Relaxed surfaces of SrSnTlPb2V3O12 (P-1)

Miller indices refer to the conventional cell with roughly a = 10.2 Å, b = 10.6 Å, c = 7.4 Å, alpha = 90.0°, beta = 90.4°, gamma = 119.3°. A slab's termination, or an adsorbate's site, needn't be the most stable one. Unless it was free, the lattice is the bulk crystal's, which may come from another functional.

A (001) slab with OH added as an adsorbate (1 H, 49 O, 8 Pb, 4 Sn, 4 Sr, 4 Tl and 12 V atoms, net moment 1 μB), relaxed in r2SCAN with the first 60 atoms held:
82
Lattice="10.0351 0 0 4.9383 9.093 0 0 0 29.2462" pbc="T T F"
Sn 4.899 2.976 6.508
O 7.891 8.306 6.49
O 8.965 3.21 6.595
O 13.005 6.442 6.592
O 3.98 1.554 7.77
O 10.322 8.131 7.811
V 8.791 8.862 7.754
Tl 12.636 8.875 7.77
O 6.511 2.875 7.86
V 8.113 3.59 7.929
V 12.89 5.513 7.918
Pb 11.042 2.452 8.046
O 4.192 4.358 7.952
O 11.377 4.64 7.978
Pb 6.416 6.871 8.001
O 8.002 5.322 8.14
O 7.938 8.2 9.127
O 9.101 2.964 9.221
O 12.805 6.602 9.267
Sr 10.007 6.235 9.444
Sr 4.869 2.779 9.881
O 6.864 0.809 10.243
O 2.038 2.489 10.196
O 5.806 6.157 10.276
O 6.849 3.703 11.188
O 3.545 4.456 11.34
Pb 3.698 6.691 11.445
O 4.451 0.871 11.474
V 2.05 3.594 11.51
O 10.758 4.698 11.458
V 6.79 5.418 11.48
O 8.373 6.085 11.454
Tl 2.141 0.038 11.555
V 5.994 0.172 11.564
Pb 8.472 2.202 11.551
O 10.881 7.502 11.562
O 6.814 0.822 12.902
Sn 9.978 6.101 12.945
O 2.09 2.735 12.951
O 6.037 5.711 12.95
Sn 4.853 2.915 13.801
O 8.794 3.304 13.796
O 12.742 6.281 13.796
O 8.017 8.193 13.844
O 3.95 1.514 15.184
V 12.782 5.422 15.236
Pb 6.36 6.814 15.195
V 8.837 8.844 15.182
Tl 12.691 8.978 15.191
Pb 11.133 2.325 15.302
O 6.459 2.93 15.292
V 8.041 3.598 15.266
O 4.073 4.318 15.288
O 10.38 8.145 15.272
O 11.286 4.56 15.407
O 7.983 5.313 15.558
O 9.025 2.859 16.47
O 12.793 6.527 16.55
O 7.967 8.207 16.503
Sr 9.963 6.237 16.865
Sr 4.843 2.701 17.299
O 2.063 2.375 17.477
O 5.699 6.079 17.547
O 6.84 0.712 17.686
O 6.788 3.695 18.541
O 10.674 4.646 18.746
Pb 3.739 6.55 18.7
V 1.975 3.468 18.813
O 3.481 4.342 18.759
V 6.691 5.412 18.802
O 8.29 6.195 18.824
Tl 2.19 0.085 18.956
O 4.495 0.84 18.997
Pb 8.398 2.207 18.971
V 6.028 0.119 19.075
O 10.844 7.4 19.111
O 1.848 2.561 20.147
O 5.878 5.763 20.167
Sn 9.798 5.837 20.152
O 6.944 0.769 20.31
O 8.827 4.109 20.78
H 8.21 4.225 21.514

A (001) slab with OH added as an adsorbate (1 H, 49 O, 8 Pb, 4 Sn, 4 Sr, 4 Tl and 12 V atoms, net moment 1 μB), relaxed in r2SCAN with the first 60 atoms held:
82
Lattice="10.0351 0 0 4.9383 9.093 0 0 0 29.2462" pbc="T T F"
Sn 4.899 2.976 6.508
O 7.891 8.306 6.49
O 8.965 3.21 6.595
O 13.005 6.442 6.592
O 3.98 1.554 7.77
O 10.322 8.131 7.811
V 8.791 8.862 7.754
Tl 12.636 8.875 7.77
O 6.511 2.875 7.86
V 8.113 3.59 7.929
V 12.89 5.513 7.918
Pb 11.042 2.452 8.046
O 4.192 4.358 7.952
O 11.377 4.64 7.978
Pb 6.416 6.871 8.001
O 8.002 5.322 8.14
O 7.938 8.2 9.127
O 9.101 2.964 9.221
O 12.805 6.602 9.267
Sr 10.007 6.235 9.444
Sr 4.869 2.779 9.881
O 6.864 0.809 10.243
O 2.038 2.489 10.196
O 5.806 6.157 10.276
O 6.849 3.703 11.188
O 3.545 4.456 11.34
Pb 3.698 6.691 11.445
O 4.451 0.871 11.474
V 2.05 3.594 11.51
O 10.758 4.698 11.458
V 6.79 5.418 11.48
O 8.373 6.085 11.454
Tl 2.141 0.038 11.555
V 5.994 0.172 11.564
Pb 8.472 2.202 11.551
O 10.881 7.502 11.562
O 6.814 0.822 12.902
Sn 9.978 6.101 12.945
O 2.09 2.735 12.951
O 6.037 5.711 12.95
Sn 4.853 2.915 13.801
O 8.794 3.304 13.796
O 12.742 6.281 13.796
O 8.017 8.193 13.844
O 3.95 1.514 15.184
V 12.782 5.422 15.236
Pb 6.36 6.814 15.195
V 8.837 8.844 15.182
Tl 12.691 8.978 15.191
Pb 11.133 2.325 15.302
O 6.459 2.93 15.292
V 8.041 3.598 15.266
O 4.073 4.318 15.288
O 10.38 8.145 15.272
O 11.286 4.56 15.407
O 7.983 5.313 15.558
O 9.025 2.859 16.47
O 12.793 6.527 16.55
O 7.967 8.207 16.503
Sr 9.963 6.237 16.865
Sr 4.791 2.799 17.302
O 1.996 2.476 17.49
O 5.712 6.019 17.522
O 6.961 0.802 17.64
O 6.822 3.677 18.605
Pb 8.46 2.173 18.738
Pb 3.77 6.581 18.69
O 3.432 4.4 18.792
V 6.702 5.405 18.809
O 4.56 0.908 18.903
V 1.925 3.516 18.861
O 10.603 4.666 18.852
O 8.318 6.124 18.856
V 6.079 0.17 18.999
O 10.923 7.45 18.957
Tl 2.302 0.064 19.315
O 5.866 5.783 20.149
O 1.845 2.563 20.178
Sn 9.863 6.197 20.188
O 6.953 0.722 20.28
O 8.873 7.735 21.105
H 9.287 8.066 21.911

A (001) slab with OH added as an adsorbate (1 H, 49 O, 8 Pb, 4 Sn, 4 Sr, 4 Tl and 12 V atoms, net moment 0.4 μB), relaxed in r2SCAN with the first 60 atoms held:
82
Lattice="10.0351 0 0 4.9383 9.093 0 0 0 29.2462" pbc="T T F"
Sn 4.899 2.976 6.508
O 7.891 8.306 6.49
O 8.965 3.21 6.595
O 13.005 6.442 6.592
O 3.98 1.554 7.77
O 10.322 8.131 7.811
V 8.791 8.862 7.754
Tl 12.636 8.875 7.77
O 6.511 2.875 7.86
V 8.113 3.59 7.929
V 12.89 5.513 7.918
Pb 11.042 2.452 8.046
O 4.192 4.358 7.952
O 11.377 4.64 7.978
Pb 6.416 6.871 8.001
O 8.002 5.322 8.14
O 7.938 8.2 9.127
O 9.101 2.964 9.221
O 12.805 6.602 9.267
Sr 10.007 6.235 9.444
Sr 4.869 2.779 9.881
O 6.864 0.809 10.243
O 2.038 2.489 10.196
O 5.806 6.157 10.276
O 6.849 3.703 11.188
O 3.545 4.456 11.34
Pb 3.698 6.691 11.445
O 4.451 0.871 11.474
V 2.05 3.594 11.51
O 10.758 4.698 11.458
V 6.79 5.418 11.48
O 8.373 6.085 11.454
Tl 2.141 0.038 11.555
V 5.994 0.172 11.564
Pb 8.472 2.202 11.551
O 10.881 7.502 11.562
O 6.814 0.822 12.902
Sn 9.978 6.101 12.945
O 2.09 2.735 12.951
O 6.037 5.711 12.95
Sn 4.853 2.915 13.801
O 8.794 3.304 13.796
O 12.742 6.281 13.796
O 8.017 8.193 13.844
O 3.95 1.514 15.184
V 12.782 5.422 15.236
Pb 6.36 6.814 15.195
V 8.837 8.844 15.182
Tl 12.691 8.978 15.191
Pb 11.133 2.325 15.302
O 6.459 2.93 15.292
V 8.041 3.598 15.266
O 4.073 4.318 15.288
O 10.38 8.145 15.272
O 11.286 4.56 15.407
O 7.983 5.313 15.558
O 9.025 2.859 16.47
O 12.793 6.527 16.55
O 7.967 8.207 16.503
Sr 9.963 6.237 16.865
O 2.048 2.442 17.409
Sr 4.856 2.745 17.375
O 5.738 6.029 17.465
O 6.788 0.852 17.608
H 5.491 9.075 17.665
O 14.618 8.99 17.986
O 6.814 3.713 18.616
Pb 8.612 1.932 18.719
Pb 3.884 6.741 18.691
V 1.975 3.461 18.802
O 3.464 4.275 18.808
O 10.695 4.659 18.768
V 6.716 5.405 18.783
O 8.347 6.108 18.859
V 6.09 0.16 19.033
O 10.812 7.474 18.965
O 4.604 0.959 19.194
Tl 2.432 0.137 19.96
O 1.775 2.486 20.13
O 5.865 5.859 20.112
O 7.174 0.562 20.221
Sn 9.944 6.004 20.158

A (001) slab (48 O, 8 Pb, 4 Sn, 4 Sr, 4 Tl and 12 V atoms), relaxed in HSE06+D4 with the first 60 atoms held:
80
Lattice="10.0351 0 0 4.9383 9.093 0 0 0 29.2462" pbc="T T F"
Sn 4.899 2.976 6.508
O 7.891 8.306 6.49
O 8.965 3.21 6.595
O 13.005 6.442 6.592
O 3.98 1.554 7.77
O 10.322 8.131 7.811
V 8.791 8.862 7.754
Tl 12.636 8.875 7.77
O 6.511 2.875 7.86
V 8.113 3.59 7.929
V 12.89 5.513 7.918
Pb 11.042 2.452 8.046
O 4.192 4.358 7.952
O 11.377 4.64 7.978
Pb 6.416 6.871 8.001
O 8.002 5.322 8.14
O 7.938 8.2 9.127
O 9.101 2.964 9.221
O 12.805 6.602 9.267
Sr 10.007 6.235 9.444
Sr 4.869 2.779 9.881
O 6.864 0.809 10.243
O 2.038 2.489 10.196
O 5.806 6.157 10.276
O 6.849 3.703 11.188
O 3.545 4.456 11.34
Pb 3.698 6.691 11.445
O 4.451 0.871 11.474
V 2.05 3.594 11.51
O 10.758 4.698 11.458
V 6.79 5.418 11.48
O 8.373 6.085 11.454
Tl 2.141 0.038 11.555
V 5.994 0.172 11.564
Pb 8.472 2.202 11.551
O 10.881 7.502 11.562
O 6.814 0.822 12.902
Sn 9.978 6.101 12.945
O 2.09 2.735 12.951
O 6.037 5.711 12.95
Sn 4.853 2.915 13.801
O 8.794 3.304 13.796
O 12.742 6.281 13.796
O 8.017 8.193 13.844
O 3.95 1.514 15.184
V 12.782 5.422 15.236
Pb 6.36 6.814 15.195
V 8.837 8.844 15.182
Tl 12.691 8.978 15.191
Pb 11.133 2.325 15.302
O 6.459 2.93 15.292
V 8.041 3.598 15.266
O 4.073 4.318 15.288
O 10.38 8.145 15.272
O 11.286 4.56 15.407
O 7.983 5.313 15.558
O 9.025 2.859 16.47
O 12.793 6.527 16.55
O 7.967 8.207 16.503
Sr 9.963 6.237 16.865
Sr 4.838 2.78 17.285
O 1.959 2.419 17.485
O 5.742 6.069 17.54
O 6.938 0.795 17.625
O 6.84 3.688 18.55
Pb 8.42 2.148 18.717
O 3.449 4.369 18.695
Pb 3.775 6.537 18.666
V 1.931 3.522 18.798
O 10.658 4.692 18.758
V 6.726 5.399 18.799
O 4.559 0.894 18.908
O 8.312 6.125 18.877
V 6.06 0.152 18.979
O 10.841 7.47 18.961
Tl 2.149 0.001 19.14
O 5.904 5.746 20.139
O 6.941 0.683 20.246
O 1.814 2.665 20.15
Sn 9.942 6.039 20.212
